Relaxed structures from a DFT study of these cases:
- Fe on Sc's site in Al3Sc (Pm-3m)
- Fe on Al's site in Al3Sc (Pm-3m)

They can include metastable forms and reference structures, such as a clean host or a free molecule. Learned potentials proposed many of the starting structures, and made any amorphous part.

A periodic cell (Al162FeSc53, net moment 3 μB), relaxed in r2SCAN:
216
Lattice="12.2612 0 12.2612 0 12.2612 12.2612 -12.2612 0 12.2612" pbc="T T T"
Fe 0 0 0
Al -1.993 0 1.993
Al 1.993 0 1.993
Al 0 1.993 1.993
Sc -4.082 0 4.082
Sc 0 0 4.101
Sc 4.082 0 4.082
Al -2.034 2.034 4.07
Al 2.034 2.034 4.07
Sc 0 4.082 4.082
Al -6.131 0 6.131
Al -2.045 0 6.125
Al 2.045 0 6.125
Al 6.131 0 6.131
Al -4.088 2.043 6.128
Al 0 2.045 6.125
Al 4.088 2.043 6.128
Al -2.043 4.088 6.128
Al 2.043 4.088 6.128
Al 0 6.131 6.131
Sc -8.179 0 8.179
Sc -4.088 0 8.173
Sc 0 0 8.169
Sc 4.088 0 8.173
Sc 8.179 0 8.179
Al -6.133 2.043 8.173
Al -2.045 2.045 8.172
Al 2.045 2.045 8.172
Al 6.133 2.043 8.173
Sc 0 4.088 8.173
Al -2.043 6.133 8.173
Al 2.043 6.133 8.173
Sc 0 8.179 8.179
Al -6.136 0 10.217
Al -2.045 0 10.216
Al 2.045 0 10.216
Al 6.136 0 10.217
Al -8.191 2.034 10.227
Al -4.089 2.045 10.216
Al 0 2.045 10.216
Al 4.089 2.045 10.216
Al 8.191 2.034 10.227
Al -6.133 4.088 10.218
Al -2.045 4.089 10.216
Al 2.045 4.089 10.216
Al 6.133 4.088 10.218
Al -4.088 6.133 10.218
Al 0 6.136 10.217
Al 4.088 6.133 10.218
Al -2.034 8.191 10.227
Al 2.034 8.191 10.227
Al -10.268 0 10.268
Al 10.268 0 10.268
Al 0 10.268 10.268
Sc -8.161 0 12.261
Sc -4.092 0 12.261
Sc 0 0 12.261
Sc 4.092 0 12.261
Sc 8.161 0 12.261
Al -10.268 1.993 12.261
Al -6.136 2.045 12.261
Al -2.045 2.045 12.261
Al 2.045 2.045 12.261
Al 6.136 2.045 12.261
Al 10.268 1.993 12.261
Sc -8.179 4.082 12.261
Sc -4.088 4.088 12.261
Sc 0 4.092 12.261
Sc 4.088 4.088 12.261
Sc 8.179 4.082 12.261
Al -6.131 6.131 12.261
Al -2.045 6.136 12.261
Al 2.045 6.136 12.261
Al 6.131 6.131 12.261
Sc -4.082 8.179 12.261
Sc 0 8.161 12.261
Sc 4.082 8.179 12.261
Al -1.993 10.268 12.261
Al 1.993 10.268 12.261
Al -6.136 0 14.306
Al -2.045 0 14.306
Al 2.045 0 14.306
Al 6.136 0 14.306
Al -8.191 2.034 14.296
Al -4.089 2.045 14.306
Al 0 2.045 14.306
Al 4.089 2.045 14.306
Al 8.191 2.034 14.296
Al -10.227 4.07 14.296
Al -6.133 4.088 14.304
Al -2.045 4.089 14.306
Al 2.045 4.089 14.306
Al 6.133 4.088 14.304
Al 10.227 4.07 14.296
Al -8.173 6.128 14.304
Al -4.088 6.133 14.304
Al 0 6.136 14.306
Al 4.088 6.133 14.304
Al 8.173 6.128 14.304
Al -6.128 8.173 14.304
Al -2.034 8.191 14.296
Al 2.034 8.191 14.296
Al 6.128 8.173 14.304
Al -4.07 10.227 14.296
Al 4.07 10.227 14.296
Al 0 10.268 14.254
Sc -4.088 0 16.349
Sc 4.088 0 16.349
Al -6.133 2.043 16.349
Al 6.133 2.043 16.349
Sc -8.185 4.076 16.337
Sc -4.089 4.089 16.35
Sc 0 4.088 16.349
Sc 4.089 4.089 16.35
Sc 8.185 4.076 16.337
Al -10.218 6.128 16.349
Al -6.131 6.131 16.344
Al -2.043 6.133 16.349
Al 2.043 6.133 16.349
Al 6.131 6.131 16.344
Al 10.218 6.128 16.349
Sc -8.173 8.173 16.35
Sc -4.076 8.185 16.337
Sc 0 8.179 16.343
Sc 4.076 8.185 16.337
Sc 8.173 8.173 16.35
Al -6.128 10.218 16.349
Al -2.034 10.227 16.331
Al 2.034 10.227 16.331
Al 6.128 10.218 16.349
Sc 0 0 16.353
Al -2.045 2.045 16.35
Al 2.045 2.045 16.35
Al -2.045 0 18.397
Al 2.045 0 18.397
Al -4.088 2.043 18.394
Al 0 2.045 18.397
Al 4.088 2.043 18.394
Al -6.131 4.083 18.392
Al -2.043 4.088 18.394
Al 2.043 4.088 18.394
Al 6.131 4.083 18.392
Al -8.178 6.131 18.392
Al -4.083 6.131 18.392
Al 0 6.131 18.392
Al 4.083 6.131 18.392
Al 8.178 6.131 18.392
Al -10.218 8.173 18.394
Al -6.131 8.178 18.392
Al -2.043 8.173 18.39
Al 2.043 8.173 18.39
Al 6.131 8.178 18.392
Al 10.218 8.173 18.394
Al -8.173 10.218 18.394
Al -4.088 10.218 18.39
Al 0 10.217 18.387
Al 4.088 10.218 18.39
Al 8.173 10.218 18.394
Sc 0 0 20.422
Sc -8.173 4.089 20.434
Sc -4.076 4.076 20.447
Sc 0 4.082 20.441
Sc 4.076 4.076 20.447
Sc 8.173 4.089 20.434
Al -6.131 6.131 20.439
Al -2.043 6.128 20.435
Al 2.043 6.128 20.435
Al 6.131 6.131 20.439
Sc -8.185 8.185 20.447
Sc -4.089 8.173 20.434
Sc 0 8.173 20.434
Sc 4.089 8.173 20.434
Sc 8.185 8.185 20.447
Al -6.133 10.218 20.435
Al -2.045 10.216 20.434
Al 2.045 10.216 20.434
Al 6.133 10.218 20.435
Al -2.034 2.034 20.452
Al 2.034 2.034 20.452
Al -10.227 10.227 20.452
Al 10.227 10.227 20.452
Al 0 1.993 22.53
Al -2.034 4.07 22.488
Al 2.034 4.07 22.488
Al -4.088 6.128 22.48
Al 0 6.125 22.478
Al 4.088 6.128 22.48
Al -6.133 8.173 22.48
Al -2.045 8.172 22.478
Al 2.045 8.172 22.478
Al 6.133 8.173 22.48
Al -8.191 10.227 22.488
Al -4.089 10.216 22.478
Al 0 10.216 22.478
Al 4.089 10.216 22.478
Al 8.191 10.227 22.488
Sc 0 4.101 24.522
Al -2.045 6.125 24.522
Al 2.045 6.125 24.522
Sc -4.088 8.173 24.522
Sc 0 8.169 24.522
Sc 4.088 8.173 24.522
Al -6.136 10.217 24.522
Al -2.045 10.216 24.522
Al 2.045 10.216 24.522
Al 6.136 10.217 24.522
Al 0 6.125 26.567
Al -2.045 8.172 26.567
Al 2.045 8.172 26.567
Al -4.089 10.216 26.567
Al 0 10.216 26.567
Al 4.089 10.216 26.567
Sc 0 8.173 28.61
Al -2.045 10.216 28.611
Al 2.045 10.216 28.611
Al 0 10.217 30.658

A periodic cell (Al161FeSc54, net moment 2.2 μB), relaxed in r2SCAN:
216
Lattice="12.2612 0 12.2612 0 12.2612 12.2612 -12.2612 0 12.2612" pbc="T T T"
Fe 0 2.044 2.044
Sc 0 4.102 4.102
Al -2.044 0.008 6.124
Al 2.044 0.008 6.124
Al -4.078 2.044 6.121
Al 0 2.044 6.122
Al 4.078 2.044 6.121
Al -2.044 4.079 6.124
Al 2.044 4.079 6.124
Al 0 6.133 6.133
Sc -8.176 0.001 8.177
Sc -4.086 0.001 8.171
Sc 0 0.002 8.171
Sc 4.086 0.001 8.171
Sc 8.176 0.001 8.177
Al -6.131 2.044 8.174
Al -2.043 2.044 8.176
Al 2.043 2.044 8.176
Al 6.131 2.044 8.174
Sc -4.086 4.086 8.171
Sc 0 4.085 8.171
Sc 4.086 4.086 8.171
Al -2.043 6.13 8.174
Al 2.043 6.13 8.174
Sc 0 8.174 8.174
Al -10.217 0.008 10.224
Al -6.13 0.001 10.219
Al -2.042 0 10.217
Al 2.042 0 10.217
Al 6.13 0.001 10.219
Al 10.217 0.008 10.224
Al -8.183 2.044 10.227
Al -4.086 2.044 10.217
Al 0 2.044 10.218
Al 4.086 2.044 10.217
Al 8.183 2.044 10.227
Al -6.13 4.086 10.219
Al -2.042 4.087 10.217
Al 2.042 4.087 10.217
Al 6.13 4.086 10.219
Al -4.087 6.13 10.218
Al 0 6.131 10.218
Al 4.087 6.13 10.218
Al -2.043 8.174 10.218
Al 2.043 8.174 10.218
Al 0 10.215 10.215
Sc 0 12.246 12.246
Sc -8.175 0.004 12.265
Sc -4.085 0 12.261
Sc 0 -0.001 12.261
Sc 4.085 0 12.261
Sc 8.175 0.004 12.265
Al -10.273 2.044 12.334
Al -6.13 2.044 12.263
Al -2.042 2.044 12.262
Al 2.042 2.044 12.262
Al 6.13 2.044 12.263
Al 10.273 2.044 12.334
Sc -8.175 4.083 12.265
Sc -4.085 4.087 12.261
Sc 0 4.088 12.261
Sc 4.085 4.087 12.261
Sc 8.175 4.083 12.265
Al -6.13 6.13 12.263
Al -2.042 6.132 12.261
Al 2.042 6.132 12.261
Al 6.13 6.13 12.263
Sc -4.086 8.177 12.262
Sc 0 8.177 12.263
Sc 4.086 8.177 12.262
Al -2.044 10.224 12.269
Al 2.044 10.224 12.269
Al -6.13 0.002 14.305
Al -2.042 0 14.305
Al 2.042 0 14.305
Al 6.13 0.002 14.305
Al -10.273 0.073 14.305
Al 10.273 0.073 14.305
Al -8.159 2.044 14.305
Al -4.086 2.044 14.305
Al 0 2.044 14.305
Al 4.086 2.044 14.305
Al 8.159 2.044 14.305
Al -10.273 4.014 14.305
Al 10.273 4.014 14.305
Al -6.13 4.085 14.305
Al -2.042 4.087 14.305
Al 2.042 4.087 14.305
Al 6.13 4.085 14.305
Al -8.183 6.121 14.305
Al -4.086 6.131 14.305
Al 0 6.131 14.305
Al 4.086 6.131 14.305
Al 8.183 6.121 14.305
Al -6.131 8.174 14.305
Al -2.043 8.172 14.305
Al 2.043 8.172 14.305
Al 6.131 8.174 14.305
Al -4.078 10.227 14.305
Al 0 10.226 14.305
Al 4.078 10.227 14.305
Sc -8.175 0.004 16.344
Sc -4.085 0 16.349
Sc 0 -0.001 16.349
Sc 4.085 0 16.349
Sc 8.175 0.004 16.344
Al -10.273 2.044 16.275
Al -6.13 2.044 16.347
Al -2.042 2.044 16.348
Al 2.042 2.044 16.348
Al 6.13 2.044 16.347
Al 10.273 2.044 16.275
Sc -8.175 4.083 16.344
Sc -4.085 4.087 16.349
Sc 0 4.088 16.349
Sc 4.085 4.087 16.349
Sc 8.175 4.083 16.344
Al -10.217 6.124 16.34
Al -6.13 6.13 16.347
Al -2.042 6.132 16.349
Al 2.042 6.132 16.349
Al 6.13 6.13 16.347
Al 10.217 6.124 16.34
Sc -8.176 8.171 16.347
Sc -4.086 8.177 16.347
Sc 0 8.177 16.346
Sc 4.086 8.177 16.347
Sc 8.176 8.171 16.347
Al -2.044 10.224 16.34
Al 2.044 10.224 16.34
Sc 0 12.246 16.363
Al -6.13 0.001 18.391
Al -2.042 0 18.393
Al 2.042 0 18.393
Al 6.13 0.001 18.391
Al -4.086 2.044 18.393
Al 0 2.044 18.392
Al 4.086 2.044 18.393
Al -6.13 4.086 18.391
Al -2.042 4.087 18.393
Al 2.042 4.087 18.393
Al 6.13 4.086 18.391
Al -8.174 6.129 18.39
Al -4.087 6.13 18.392
Al 0 6.131 18.392
Al 4.087 6.13 18.392
Al 8.174 6.129 18.39
Al -10.218 8.174 18.391
Al -6.131 8.174 18.391
Al -2.043 8.174 18.391
Al 2.043 8.174 18.391
Al 6.131 8.174 18.391
Al 10.218 8.174 18.391
Al -8.174 10.218 18.392
Al -4.087 10.22 18.39
Al 0 10.215 18.394
Al 4.087 10.22 18.39
Al 8.174 10.218 18.392
Sc 0 0.002 20.439
Al -2.043 2.044 20.434
Al 2.043 2.044 20.434
Sc -4.086 4.086 20.439
Sc 0 4.085 20.439
Sc 4.086 4.086 20.439
Al -6.131 6.129 20.435
Al -2.043 6.13 20.435
Al 2.043 6.13 20.435
Al 6.131 6.129 20.435
Sc -8.173 8.174 20.435
Sc -4.089 8.174 20.435
Sc 0 8.174 20.435
Sc 4.089 8.174 20.435
Sc 8.173 8.174 20.435
Al -10.218 10.218 20.435
Al -6.131 10.219 20.435
Al -2.043 10.218 20.435
Al 2.043 10.218 20.435
Al 6.131 10.219 20.435
Al 10.218 10.218 20.435
Al 0 2.044 22.487
Al -2.044 4.079 22.486
Al 2.044 4.079 22.486
Al -4.087 6.129 22.481
Al 0 6.133 22.476
Al 4.087 6.129 22.481
Al -6.131 8.174 22.48
Al -2.043 8.174 22.479
Al 2.043 8.174 22.479
Al 6.131 8.174 22.48
Al -8.174 10.22 22.481
Al -4.087 10.218 22.479
Al 0 10.218 22.479
Al 4.087 10.218 22.479
Al 8.174 10.22 22.481
Sc 0 4.102 24.508
Al -2.044 6.124 24.531
Al 2.044 6.124 24.531
Sc -4.086 8.171 24.524
Sc 0 8.171 24.524
Sc 4.086 8.171 24.524
Al -6.13 10.219 24.524
Al -2.042 10.217 24.522
Al 2.042 10.217 24.522
Al 6.13 10.219 24.524
Al 0 6.122 26.566
Al -2.043 8.176 26.566
Al 2.043 8.176 26.566
Al -4.086 10.217 26.566
Al 0 10.218 26.566
Al 4.086 10.217 26.566
Sc 0 8.171 28.608
Al -6.13 10.219 28.608
Al -2.042 10.217 28.61
Al 2.042 10.217 28.61
Al 6.13 10.219 28.608
Al 0 10.218 30.653
